Relaxed structures from a DFT study of the Σ9 (771)/(-5-57)[1-10] asymmetric tilt grain boundary in diamond-cubic Si

They can include metastable forms and reference structures, such as a clean host or a free molecule. Learned potentials proposed many of the starting structures, and made any amorphous part.

One form of the boundary (Si116), relaxed in r2SCAN:
116
Lattice="3.8497 0 -0.0001 1.9248 19.1518 0.0061 0.434 -3.3845 31.9675" pbc="T T T"
Si 3.86 7.497 0.14
Si 1.94 6.147 0.168
Si 3.879 2.099 0.673
Si 1.953 0.747 0.9
Si 1.893 15.873 1.427
Si 3.804 14.506 1.645
Si 3.838 9.171 1.837
Si 1.902 10.507 1.875
Si 1.946 4.958 2.166
Si 3.883 3.651 2.429
Si 3.912 18.755 3.022
Si 1.976 17.372 3.252
Si 1.92 6.652 3.735
Si 3.737 13.306 3.709
Si 3.816 7.952 3.783
Si 1.779 11.918 3.791
Si 3.996 2.59 4.542
Si 2.062 1.254 4.717
Si 1.973 16.165 5.362
Si 3.882 14.766 5.583
Si 2.215 5.677 5.767
Si 3.439 9.17 5.763
Si 1.59 10.555 5.76
Si 4.129 4.387 6.061
Si 2.067 0.142 6.771
Si 2.058 17.913 6.952
Si 2.554 7.47 7.282
Si 3.876 13.327 7.551
Si 1.937 11.901 7.664
Si 4.218 4.587 8.367
Si 4.409 6.945 8.557
Si 2.174 1.369 8.828
Si 2.272 3.665 9.263
Si 2.114 17.453 9.254
Si 3.986 14.195 9.759
Si 4.091 0.544 9.87
Si 2.068 11.022 9.979
Si 4.035 16.487 10.14
Si 2.068 13.253 10.73
Si 4.153 7.599 10.804
Si 4.014 9.98 10.955
Si 2.182 4.263 11.525
Si 2.217 6.625 11.813
Si 4.074 1.031 12.136
Si 4.102 3.352 12.51
Si 4.046 16.892 12.47
Si 2.147 0.039 13.026
Si 2.099 13.607 13.028
Si 4.029 10.308 13.371
Si 2.121 15.928 13.411
Si 4.026 12.608 13.921
Si 2.187 7.002 14.164
Si 2.11 9.345 14.4
Si 4.1 3.75 14.806
Si 4.11 6.067 15.201
Si 2.154 0.446 15.333
Si 2.174 2.778 15.736
Si 2.13 16.316 15.722
Si 4.078 -0.538 16.247
Si 4.033 12.999 16.233
Si 4.053 15.332 16.635
Si 2.098 9.71 16.767
Si 2.107 12.028 17.162
Si 4.097 6.433 17.569
Si 4.02 8.776 17.805
Si 2.181 3.17 18.048
Si 4.087 -0.15 18.557
Si 2.179 5.47 18.597
Si 4.109 2.171 18.94
Si 4.06 15.738 18.943
Si 2.161 -1.114 19.498
Si 2.105 12.425 19.459
Si 2.133 14.746 19.833
Si 3.99 9.153 20.156
Si 4.025 11.515 20.444
Si 2.193 5.797 21.014
Si 4.139 2.525 21.239
Si 2.055 8.178 21.165
Si 2.172 -0.71 21.829
Si 4.14 4.756 21.99
Si 2.116 15.234 22.099
Si 2.222 1.583 22.21
Si 4.094 -1.676 22.715
Si 3.936 12.113 22.706
Si 4.033 14.409 23.141
Si 1.798 8.832 23.411
Si 1.989 11.191 23.601
Si 4.271 3.877 24.305
Si 2.332 2.451 24.417
Si 3.654 8.308 24.687
Si 4.149 -2.136 25.016
Si 4.14 15.636 25.198
Si 2.078 11.391 25.908
Si 4.617 5.223 26.208
Si 2.769 6.607 26.205
Si 3.992 10.101 26.201
Si 2.325 1.012 26.386
Si 4.235 -0.387 26.606
Si 4.146 14.524 27.252
Si 2.211 13.188 27.427
Si 4.428 3.859 28.178
Si 2.391 7.826 28.185
Si 4.288 9.126 28.233
Si 2.47 2.472 28.259
Si 4.231 -1.594 28.717
Si 2.295 -2.977 28.946
Si 2.325 12.127 29.539
Si 4.262 10.819 29.803
Si 4.306 5.271 30.094
Si 2.37 6.607 30.131
Si 2.404 1.272 30.324
Si 4.314 -0.096 30.541
Si 4.254 15.031 31.068
Si 2.328 13.679 31.296
Si 2.348 8.28 31.828
Si 4.267 9.63 31.8
